Relaxed structures from a DFT study of these cases:
- an O vacancy with added N near the interface of amorphous HfO2 on amorphous InGa3Zn2O8
- an O vacancy near the interface of amorphous HfO2 on amorphous InGa3Zn2O8

They can include metastable forms and reference structures, such as a clean host or a free molecule. Learned potentials proposed many of the starting structures, and made any amorphous part.

A periodic cell (Ga30Hf40In10NO159Zn20, charge +4, net moment 1 μB), relaxed in r2SCAN:
260
Lattice="11 0 0 0 11 0 0 0 25.96" pbc="T T T"
Ga 0.911 4.804 0.24
O 0.655 1.282 0.398
Ga 1.877 9.299 0.578
O 4.592 5.684 0.684
O 0.699 7.905 0.733
O 4.363 10.966 0.657
O 10.297 5.788 0.946
O 3.549 8.43 0.899
Zn 4.812 1.871 1.018
In 9.755 2.423 1.106
O 7.701 9.934 1.321
Zn 7.303 0.835 1.727
O 1.883 5.479 1.712
O 7.254 5.864 1.67
Zn 7.141 7.951 1.81
In 9.797 9.834 1.867
O 1.038 10.303 1.935
Ga 1.426 1.274 2.143
O 6.258 2.617 2.146
Zn 5.786 4.573 2.097
Ga 4.558 9.766 2.111
O 3.187 2.002 2.183
Ga 0.543 6.759 2.28
O 9.134 7.793 2.32
O 0.619 3.025 2.372
O 9.337 0.856 2.489
Ga 8.937 5.569 2.543
In 3.498 6.77 2.463
O 8.908 3.695 2.566
Zn 2.704 3.82 2.72
O 5.278 8.066 2.855
O 5.801 0.058 3.008
O 1.732 7.859 3.154
O 4.296 4.933 3.375
O 3.368 10.154 3.469
O 10.621 5.776 3.562
Zn 4.075 0.996 3.721
Zn 7.573 2.839 3.655
Ga 1.529 9.662 3.74
Ga 0.228 4.06 3.883
O 10.306 9.664 4.04
O 1.189 0.752 4.055
O 8.184 6.068 4.273
In 10.096 0.82 4.519
In 9.075 7.96 4.492
Ga 6.77 10.667 4.505
O 1.96 4.254 4.573
Ga 5.461 7.907 4.716
O 7.118 8.899 4.706
O 3.483 6.929 4.89
O 8.028 1.016 4.954
O 10.282 2.977 5.034
O 6.631 3.57 5.123
Ga 3.507 5.083 5.169
O 3.716 1.967 5.279
Ga 7.216 5.218 5.539
O 1.63 9.358 5.606
O 5.896 6.459 5.721
O 5.897 0.259 6.019
In 1.907 1.3 6.006
Ga 2.761 8.059 6.131
Zn 5.077 2.925 6.169
O 4.573 8.732 6.363
O 9.716 7.946 6.481
O 10.815 0.394 6.578
Zn 10.982 9.392 6.628
Ga 7.46 1.167 6.779
Ga 10.462 3.429 6.796
O 4.103 4.56 6.863
Ga 4.717 10.429 7.123
O 1.088 2.726 7.309
O 10.508 5.177 7.308
O 7.893 5.259 7.295
O 3.019 0.09 7.423
Zn 5.649 7.274 7.404
O 6.311 2.375 7.608
O 9.107 2.363 7.593
Ga 9.112 6.644 7.617
O 2.02 7.488 7.726
O 8.299 10.83 7.832
Zn 0.928 5.929 8.229
Ga 9.934 0.668 8.26
O 7.353 7.705 8.299
In 7.72 3.651 8.649
O 0.334 9.922 8.67
O 5.713 10.469 8.672
Ga 4.229 4.73 8.776
O 4.55 6.685 8.902
Ga 7.411 9.503 8.864
Ga 2.151 10.423 8.903
Zn 1.781 2.722 9.012
Zn 5.434 1.585 9.193
O 3.774 2.965 9.21
O 10.153 6.924 9.227
Ga 2.826 7.468 9.453
O 2.349 5.578 9.621
O 3.401 9.246 9.608
O 6.06 4.663 9.721
Ga 10.671 8.705 9.935
O 1.882 0.852 9.996
O 9.91 1.149 10.121
O 7.175 2.097 10.094
O 8.937 9.376 10.107
In 6.327 6.754 10.182
O 8.853 4.21 10.483
O 6.405 8.947 10.544
O 1.251 7.927 10.634
Ga 9.514 5.944 10.719
Ga 4.822 9.999 10.655
O 4.803 0.827 10.847
O 1.191 3.277 10.772
Ga 8.319 1.128 11.113
Zn 0.467 0.444 11.218
In 3.24 2.101 11.232
O 8.127 6.939 11.288
Zn 6.94 3.588 11.372
Ga 1.851 4.984 11.381
O 10.945 5.401 11.74
Ga 7.963 8.881 11.658
In 10.318 3.262 11.847
O 3.493 4.11 11.816
O 5.06 6.757 11.868
O 10.966 9.654 11.977
O 7.902 10.766 12.24
O 4.441 9.509 12.394
Ga 0.967 8.097 12.528
Ga 4.746 5.16 12.583
O 7.99 2.276 12.723
O 10.719 1.418 12.821
O 1.962 6.403 12.844
O 2.516 0.995 12.86
O 6.24 4.196 13.055
Zn 5.59 8.173 13.137
O 7.465 8.505 13.388
O 0.979 3.705 13.462
Zn 3.242 10.322 13.534
Zn 10.217 10.517 13.501
O 10.496 7.391 13.616
O 9.339 4.573 13.7
Hf 0.16 5.486 13.977
Hf 7.372 0.59 14.096
O 1.955 8.734 14.059
Hf 1.338 1.895 14.183
O 4.001 5.285 14.286
Hf 7.76 3.753 14.453
Zn 8.851 7.81 14.452
Hf 3.075 7.065 14.631
O 5.716 1.978 14.849
O 4.898 7.893 14.946
O 8.902 10.585 14.906
O 0.469 0.078 15.068
O 6.083 10.454 15.2
O 8.37 2.007 15.271
O 3.004 2.458 15.306
Hf 4.7 3.705 15.273
O 1.627 5.857 15.394
O 3.119 10.634 15.468
O 6.377 4.763 15.678
O 0.471 2.414 16.057
Hf 9.896 1.057 16.208
O 10.427 5.395 16.156
O 7.947 7.651 16.154
Hf 1.459 9.624 16.182
Hf 4.713 0.585 16.258
Hf 6.165 8.744 16.356
O 8.501 4.449 16.497
O 2.65 7.776 16.606
O 10.908 8.124 16.602
N 9.757 4.479 16.875
Hf 2.18 2.821 17.218
O 4.253 3.673 17.179
Hf 0.945 6.495 17.203
Hf 6.946 5.763 17.47
O 4.798 9.757 17.51
O 10.172 10.462 17.488
O 5.482 7.209 17.591
O 6.09 1.169 17.652
Hf 9.139 8.521 17.746
O 3.5 1.4 17.849
O 7.447 9.63 17.896
O 9.527 1.917 17.996
O 1.775 4.612 17.996
O 2.083 10.023 17.971
Hf 3.7 8.108 18.43
O 8.353 6.755 18.561
O 1.067 1.856 18.675
O 6.332 4.501 18.744
Hf 5.346 2.764 18.793
Hf 10.487 3.576 18.909
O 10.866 5.748 18.872
O 1.717 7.505 18.991
Hf 10.213 0.45 19.294
Hf 6.621 0.027 19.352
Hf 2.792 0.356 19.457
O 10.158 8.394 19.486
O 3.814 6.299 19.628
O 8.922 4.359 19.837
O 7.059 2.042 19.864
O 4.769 0.913 20.018
Hf 1.797 5.621 20.007
O 3.539 9.407 20.031
O 8.535 10.755 20.14
Hf 9.47 6.327 20.334
O 0.87 10.753 20.263
O 4.369 3.459 20.413
O 9.991 2.078 20.542
O 0.821 3.903 20.457
Hf 0.861 8.729 20.622
O 6.287 9.746 20.971
O 2.501 1.614 21.127
Hf 7.838 3.249 21.293
Hf 4.662 5.311 21.304
O 0.402 6.729 21.27
O 8.202 7.589 21.296
Hf 0.679 2.213 21.636
O 6.651 4.88 21.687
O 2.647 5.544 21.819
Hf 4.483 9.033 21.901
Hf 8.216 9.536 21.851
Hf 4.341 2.002 22.05
O 5.357 7.155 21.98
O 10.376 9.404 21.96
O 2.357 8.389 22.063
O 9.084 5.324 22.21
O 6.339 2.17 22.487
O 4.3 10.948 22.519
O 4.293 3.962 22.923
Hf 7.297 6.561 22.857
O 8.787 2.721 23.006
O 0.568 3.423 23.183
Hf 1.694 6.75 23.159
O 0.534 0.871 23.26
O 7.321 8.586 23.473
O 8.773 10.672 23.506
Hf 10.757 10.111 23.822
Hf 9.698 4.347 23.917
O 3.245 1.688 24.031
O 0.38 8.164 23.975
O 4.354 8.888 24.011
Hf 7.177 2.139 24.419
O 5.896 5.905 24.397
O 3.192 6.34 24.399
O 0.378 5.744 24.513
O 8.663 6.347 24.519
O 6.136 0.238 24.639
Hf 3.981 10.832 24.579
Hf 1.341 2.152 24.721
Hf 4.207 4.428 24.86
O 1.972 10.243 24.967
O 8.088 3.854 25.111
Hf 7.559 9.911 25.163
O 5.476 2.939 25.394
Hf 10.241 7.305 25.422
Hf 4.737 7.415 25.36
O 10.729 3.455 25.544
O 2.393 3.789 25.523
O 9.671 9.346 25.551
Zn 7.288 5.463 25.776
O 8.26 1.192 25.884
O 6.431 8.281 25.923

A periodic cell (Ga30Hf40In10NO159Zn20, charge +3), relaxed in r2SCAN:
260
Lattice="11 0 0 0 11 0 0 0 25.96" pbc="T T T"
Ga 0.913 4.792 0.214
O 0.657 1.279 0.39
Ga 1.863 9.298 0.568
O 4.573 5.68 0.691
O 0.674 7.912 0.731
O 4.343 10.958 0.653
O 10.294 5.782 0.926
O 3.53 8.426 0.898
Zn 4.796 1.866 1.005
In 9.747 2.418 1.101
O 7.698 9.921 1.312
Zn 7.296 0.825 1.717
O 1.873 5.468 1.695
O 7.244 5.857 1.666
Zn 7.13 7.944 1.81
In 9.791 9.815 1.854
O 1.033 10.3 1.931
Ga 1.42 1.268 2.137
O 6.242 2.615 2.136
Zn 5.761 4.57 2.072
Ga 4.544 9.763 2.109
O 3.18 1.998 2.182
Ga 0.533 6.747 2.263
O 9.118 7.779 2.329
O 0.609 3.015 2.374
O 9.336 0.844 2.477
Ga 8.925 5.568 2.542
In 3.489 6.762 2.463
O 8.899 3.689 2.567
Zn 2.695 3.817 2.72
O 5.269 8.065 2.857
O 5.793 0.055 3.002
O 1.722 7.846 3.147
O 4.287 4.927 3.377
O 10.613 5.767 3.549
O 3.357 10.151 3.47
Zn 7.546 2.846 3.647
Zn 4.063 0.993 3.726
Ga 1.516 9.651 3.738
Ga 0.219 4.054 3.883
O 10.305 9.656 4.022
O 1.185 0.749 4.053
O 8.176 6.064 4.273
In 10.09 0.812 4.508
In 9.072 7.957 4.497
Ga 6.764 10.672 4.502
O 1.95 4.261 4.574
Ga 5.458 7.906 4.719
O 7.115 8.904 4.704
O 8.022 1.023 4.939
O 3.488 6.929 4.887
O 10.298 2.971 5.05
O 6.622 3.57 5.132
Ga 3.503 5.081 5.173
O 3.698 1.99 5.271
Ga 7.215 5.218 5.55
O 1.621 9.339 5.601
O 5.9 6.468 5.736
O 5.885 0.282 6.004
In 1.89 1.321 6.004
Ga 2.768 8.058 6.132
Zn 5.063 2.927 6.186
O 4.576 8.742 6.359
O 9.721 7.939 6.48
O 10.817 0.378 6.562
Zn 10.995 9.373 6.657
Ga 7.456 1.194 6.769
Ga 10.444 3.443 6.814
O 4.091 4.566 6.872
Ga 4.724 10.442 7.123
O 10.518 5.188 7.325
O 7.909 5.258 7.29
O 3.018 0.097 7.4
O 1.048 2.696 7.357
Zn 5.654 7.287 7.42
O 6.297 2.375 7.62
O 9.074 2.373 7.576
Ga 9.112 6.653 7.638
O 2.03 7.479 7.72
O 8.297 10.837 7.799
Ga 9.928 0.687 8.216
Zn 0.932 5.939 8.254
O 7.376 7.712 8.292
In 7.68 3.672 8.681
O 0.351 9.902 8.679
O 5.73 10.473 8.662
Ga 4.251 4.744 8.797
O 4.554 6.719 8.918
Ga 7.416 9.514 8.856
Ga 2.162 10.427 8.886
Zn 1.824 2.718 9.03
Zn 5.455 1.606 9.236
O 3.791 2.97 9.225
O 10.175 6.956 9.243
Ga 2.834 7.476 9.449
O 2.369 5.566 9.627
O 3.416 9.256 9.575
O 6.037 4.693 9.697
O 1.919 0.843 10.004
Ga 10.668 8.725 9.986
O 9.944 1.151 10.059
O 8.911 9.447 10.112
O 7.152 2.156 10.155
In 6.363 6.743 10.189
O 8.862 4.272 10.405
O 6.394 8.926 10.536
O 1.297 7.903 10.631
Ga 9.55 5.954 10.74
Ga 4.824 9.982 10.651
O 1.273 3.275 10.826
O 4.806 0.799 10.854
Zn 0.482 0.351 11.147
Ga 8.355 1.124 11.057
In 3.278 2.107 11.265
O 8.175 6.987 11.277
Ga 1.905 5.004 11.401
Zn 7.212 3.622 11.575
Ga 7.945 8.93 11.666
In 10.385 3.132 11.799
O 10.92 5.323 11.793
O 3.55 4.107 11.868
O 5.203 6.658 11.934
O 10.917 9.574 11.893
O 7.733 10.855 12.225
O 4.413 9.436 12.369
O 8.488 2.387 12.51
Ga 1.003 8.074 12.522
Ga 4.899 5.052 12.64
O 10.894 1.215 12.768
O 1.986 6.356 12.834
O 2.672 1.081 12.956
Zn 5.621 8.158 13.132
O 6.339 4.044 13.29
O 7.504 8.503 13.397
Zn 3.298 10.342 13.527
Zn 10.188 10.412 13.49
O 0.569 3.585 13.625
O 10.574 7.461 13.615
O 9.003 5.308 13.934
Hf 0.1 5.519 14.018
O 2.024 8.734 14.027
Hf 7.298 0.655 14.111
Hf 1.307 1.788 14.22
O 4.081 5.282 14.299
Zn 8.694 7.31 14.272
Hf 3.096 7.02 14.605
O 5.565 1.846 14.896
O 4.909 7.884 14.936
O 8.84 10.684 14.856
Hf 7.926 4.045 14.96
O 0.387 10.97 15.055
O 8.29 2.081 15.247
O 6.122 10.411 15.209
O 2.853 2.749 15.263
Hf 4.704 3.651 15.275
O 1.636 5.84 15.367
O 3.036 10.781 15.44
O 6.281 4.794 15.925
O 0.51 2.204 16.135
O 10.399 5.45 16.128
Hf 1.464 9.587 16.142
Hf 9.825 1.039 16.192
O 7.952 7.617 16.158
Hf 4.723 0.477 16.321
Hf 6.2 8.676 16.327
N 9.772 4.253 16.577
O 2.645 7.765 16.57
O 10.918 8.152 16.622
O 8.412 4.603 16.87
Hf 2.177 2.815 17.222
O 4.266 3.587 17.209
Hf 0.893 6.468 17.165
O 4.779 9.721 17.469
O 10.062 10.468 17.499
O 5.442 7.233 17.629
O 6.071 1.167 17.686
Hf 6.838 5.765 17.738
Hf 9.113 8.505 17.722
O 3.449 1.356 17.852
O 7.416 9.618 17.895
O 9.44 1.913 17.98
O 1.76 4.609 17.994
O 2.064 9.992 17.951
Hf 3.644 8.111 18.404
O 0.997 1.866 18.734
O 8.231 6.85 18.691
Hf 5.279 2.726 18.848
Hf 10.407 3.59 18.812
O 10.774 5.732 18.796
O 1.663 7.483 18.973
O 6.059 4.624 19.085
Hf 10.176 0.474 19.281
Hf 6.614 0.005 19.357
Hf 2.737 0.332 19.464
O 10.132 8.369 19.482
O 3.771 6.312 19.571
O 8.846 4.362 19.788
O 7.022 2.055 19.863
O 4.739 0.896 20.02
Hf 1.768 5.604 19.977
O 3.51 9.403 20.02
O 0.82 10.72 20.235
O 8.508 10.753 20.157
Hf 9.453 6.306 20.331
O 4.192 3.38 20.416
O 0.724 3.926 20.424
O 9.9 2.086 20.552
Hf 0.823 8.705 20.59
O 6.264 9.709 20.955
Hf 4.706 5.258 21.149
O 2.446 1.548 21.16
Hf 7.854 3.221 21.295
O 0.386 6.7 21.252
O 8.218 7.562 21.35
Hf 0.633 2.235 21.589
O 6.646 4.837 21.743
O 2.679 5.538 21.759
O 5.341 7.108 21.936
Hf 4.459 8.993 21.888
Hf 8.193 9.514 21.852
O 2.345 8.364 22.039
O 10.353 9.379 21.957
Hf 4.305 1.974 22.055
O 9.081 5.264 22.188
O 6.32 2.135 22.479
O 4.287 10.911 22.515
O 4.3 3.951 22.885
Hf 7.257 6.533 22.854
O 8.773 2.687 23.029
Hf 1.702 6.718 23.114
O 0.493 0.869 23.24
O 0.555 3.416 23.161
O 7.261 8.58 23.469
O 8.752 10.648 23.502
Hf 10.747 10.095 23.8
Hf 9.684 4.33 23.908
O 3.236 1.666 24.021
O 0.399 8.149 23.959
O 4.33 8.858 24.003
Hf 7.159 2.129 24.412
O 5.878 5.897 24.41
O 3.179 6.32 24.386
O 0.374 5.727 24.488
O 8.655 6.341 24.498
O 6.121 0.222 24.644
Hf 3.972 10.805 24.567
Hf 1.325 2.131 24.694
Hf 4.199 4.418 24.803
O 1.956 10.24 24.955
O 8.07 3.85 25.105
Hf 7.542 9.888 25.151
O 5.457 2.932 25.383
Hf 10.247 7.289 25.389
Hf 4.714 7.396 25.367
O 10.723 3.442 25.533
O 2.384 3.776 25.485
O 9.658 9.324 25.53
Zn 7.286 5.462 25.773
O 8.246 1.191 25.884
O 6.405 8.271 25.928

A periodic cell (Ga30Hf40In10NO159Zn20, charge +3), relaxed in r2SCAN:
260
Lattice="11 0 0 0 11 0 0 0 25.96" pbc="T T T"
Ga 0.899 4.739 0.267
O 0.661 1.243 0.394
Ga 1.866 9.253 0.577
O 4.568 5.64 0.691
O 0.686 7.863 0.731
O 4.333 10.94 0.662
O 3.544 8.391 0.897
Zn 4.795 1.836 1.034
O 10.292 5.734 0.963
In 9.726 2.401 1.111
O 7.689 9.885 1.308
Zn 7.291 0.788 1.716
O 1.879 5.453 1.721
O 7.242 5.838 1.674
Zn 7.138 7.92 1.8
In 9.796 9.811 1.832
O 1.039 10.276 1.927
Ga 1.424 1.265 2.127
O 6.245 2.605 2.147
Zn 5.766 4.557 2.099
Ga 4.546 9.748 2.11
O 3.183 1.993 2.2
Ga 0.534 6.738 2.28
O 9.144 7.77 2.308
O 0.614 3.022 2.355
O 9.324 0.829 2.477
Ga 8.93 5.555 2.545
In 3.49 6.762 2.462
O 8.902 3.677 2.587
Zn 2.719 3.81 2.743
O 5.276 8.062 2.854
O 5.792 0.05 3.001
O 1.722 7.845 3.153
O 4.293 4.949 3.397
O 3.362 10.135 3.477
O 10.612 5.769 3.573
Zn 4.057 0.976 3.741
Zn 7.543 2.835 3.658
Ga 1.508 9.652 3.732
Ga 0.233 4.057 3.869
O 1.183 0.759 4.035
O 10.306 9.67 4.01
O 8.166 6.099 4.25
In 10.092 0.826 4.503
In 9.079 7.977 4.477
Ga 6.772 10.692 4.501
O 1.959 4.268 4.581
Ga 5.454 7.942 4.715
O 7.12 8.926 4.707
O 8.024 1.057 4.926
O 3.477 6.966 4.903
O 10.319 2.985 5.046
O 6.609 3.611 5.118
Ga 3.492 5.123 5.184
O 3.698 1.985 5.28
Ga 7.199 5.262 5.521
O 1.615 9.384 5.6
O 5.885 6.506 5.736
O 5.895 0.319 5.995
In 1.877 1.328 5.996
Ga 2.774 8.116 6.136
Zn 5.051 2.965 6.17
O 4.583 8.79 6.36
O 9.72 7.993 6.462
O 10.815 0.421 6.561
Zn 10.991 9.424 6.667
Ga 7.462 1.235 6.759
Ga 10.476 3.497 6.799
O 4.086 4.604 6.88
Ga 4.726 10.495 7.119
O 1.069 2.735 7.337
O 10.519 5.243 7.33
O 7.896 5.346 7.256
O 3.014 0.126 7.411
Zn 5.68 7.344 7.416
O 9.093 2.425 7.542
O 6.305 2.433 7.594
Ga 9.108 6.724 7.628
O 2.034 7.574 7.737
O 8.312 10.896 7.794
Ga 9.934 0.755 8.236
Zn 0.917 6.037 8.254
O 7.366 7.793 8.319
In 7.71 3.735 8.596
O 0.347 9.996 8.693
O 5.732 10.563 8.652
Ga 4.232 4.811 8.798
O 4.567 6.778 8.92
Ga 7.405 9.605 8.863
Ga 2.169 10.486 8.915
Zn 1.873 2.764 8.992
Zn 5.466 1.649 9.218
O 3.822 3.036 9.24
O 10.169 7.082 9.213
Ga 2.843 7.549 9.458
O 2.383 5.639 9.602
O 3.426 9.329 9.643
O 6.065 4.764 9.723
O 1.922 0.917 10.007
Ga 10.673 8.83 10.009
O 9.943 1.28 10.081
O 7.187 2.197 10.091
O 8.903 9.544 10.122
O 8.899 4.407 10.234
In 6.331 6.845 10.219
O 1.301 7.964 10.627
O 6.368 9.033 10.559
Ga 9.518 6.076 10.688
Ga 4.803 10.082 10.737
O 1.272 3.354 10.756
O 4.809 0.9 10.864
Ga 8.376 1.306 11.143
Zn 0.5 0.473 11.201
In 3.257 2.164 11.292
Zn 7.003 3.766 11.315
O 8.149 7.093 11.291
Ga 1.87 5.087 11.365
In 10.371 3.278 11.623
O 10.925 5.452 11.691
Ga 7.931 9.04 11.653
O 3.477 4.175 11.867
O 10.953 9.667 11.882
O 5.158 6.75 11.969
O 7.776 0.004 12.262
O 8.453 2.799 12.432
Ga 1.014 8.135 12.52
O 4.469 9.637 12.492
Ga 4.768 5.155 12.674
O 10.704 1.319 12.75
O 1.971 6.392 12.841
O 2.489 1.078 12.908
O 6.173 4.011 13.087
Zn 5.569 8.242 13.2
O 7.464 8.688 13.393
O 0.494 3.689 13.496
Zn 10.197 10.46 13.502
O 10.526 7.563 13.559
Zn 3.178 10.386 13.618
O 8.957 5.404 13.681
Hf 0.044 5.612 13.936
O 2.007 8.726 14.04
Hf 7.236 0.382 14.219
Hf 1.18 1.925 14.171
Zn 8.626 7.366 14.177
Hf 7.915 3.874 14.341
O 4.071 5.257 14.39
Hf 3.051 7.019 14.683
O 5.504 1.663 14.874
O 8.873 10.546 14.942
O 0.435 0.094 15.021
O 4.897 7.814 14.973
O 8.286 1.984 15.077
O 2.805 2.683 15.213
Hf 4.732 3.54 15.241
O 1.55 5.798 15.34
O 6.075 10.229 15.33
O 3.01 10.621 15.562
O 6.519 4.46 15.717
O 10.306 5.319 15.974
O 0.344 2.411 16.104
N 9.022 4.711 16.131
O 7.933 7.492 16.11
Hf 9.804 1.05 16.168
Hf 1.296 9.61 16.265
Hf 4.691 0.342 16.375
Hf 6.166 8.497 16.463
O 2.611 7.687 16.631
O 10.91 8.011 16.574
O 4.288 3.519 17.134
Hf 2.16 2.78 17.184
Hf 0.824 6.307 17.152
O 10.314 10.378 17.284
O 8.911 4.14 17.406
Hf 7.305 5.553 17.395
O 5.506 7.018 17.646
Hf 9.167 8.475 17.643
O 4.78 9.591 17.625
O 6.084 1.082 17.681
O 3.439 1.31 17.815
O 7.483 9.562 17.86
O 9.395 1.603 18.035
O 1.891 4.59 17.967
O 1.939 9.969 18.053
Hf 3.694 7.888 18.43
O 1.013 1.786 18.636
O 8.498 6.778 18.597
O 6.423 4.386 18.675
Hf 5.388 2.732 18.763
O 10.799 5.539 18.828
Hf 10.298 3.307 18.904
O 1.653 7.348 18.958
Hf 10.24 0.111 19.258
O 10.268 8.821 19.338
Hf 6.596 10.932 19.357
Hf 2.764 0.304 19.452
O 3.77 6.173 19.66
O 7.015 1.927 19.913
O 4.726 0.792 20.018
O 8.894 4.205 20.012
Hf 1.725 5.465 19.961
O 3.391 9.249 20.043
O 8.476 10.672 20.161
O 4.442 3.388 20.422
O 0.7 3.779 20.426
Hf 9.471 6.133 20.382
O 0.918 10.757 20.407
O 9.977 1.838 20.48
Hf 0.979 8.681 20.533
O 6.244 9.628 20.961
O 2.5 1.634 21.086
O 0.351 6.698 21.175
Hf 7.721 3.124 21.347
Hf 4.61 5.234 21.336
O 8.226 7.488 21.264
Hf 0.631 2.064 21.58
O 6.617 4.808 21.722
O 2.558 5.418 21.802
Hf 8.226 9.436 21.814
Hf 4.449 8.954 21.886
O 10.377 9.314 21.924
Hf 4.299 1.921 22.04
O 5.324 7.077 21.986
O 2.336 8.291 22.108
O 9.073 5.304 22.293
O 6.279 2.081 22.546
O 4.244 10.872 22.51
O 4.243 3.889 22.936
Hf 7.285 6.5 22.862
O 8.733 2.642 23.03
Hf 1.66 6.657 23.141
O 0.484 3.305 23.154
O 0.536 0.776 23.258
O 7.303 8.508 23.453
O 8.761 10.578 23.482
Hf 10.741 10.015 23.769
Hf 9.684 4.256 23.928
O 3.222 1.621 24.029
O 0.347 8.068 23.963
O 4.357 8.829 24.005
O 5.872 5.839 24.404
O 3.171 6.282 24.38
Hf 7.143 2.08 24.455
O 0.355 5.662 24.523
O 8.622 6.307 24.563
Hf 3.959 10.768 24.574
O 6.124 0.168 24.654
Hf 1.313 2.095 24.692
Hf 4.179 4.375 24.863
O 1.973 10.164 24.957
Hf 7.551 9.834 25.136
O 8.08 3.786 25.152
Hf 4.722 7.359 25.348
O 5.448 2.889 25.41
Hf 10.224 7.237 25.422
O 2.369 3.732 25.519
O 9.659 9.285 25.54
O 10.72 3.398 25.556
Zn 7.271 5.409 25.784
O 8.252 1.135 25.891
O 6.415 8.224 25.913
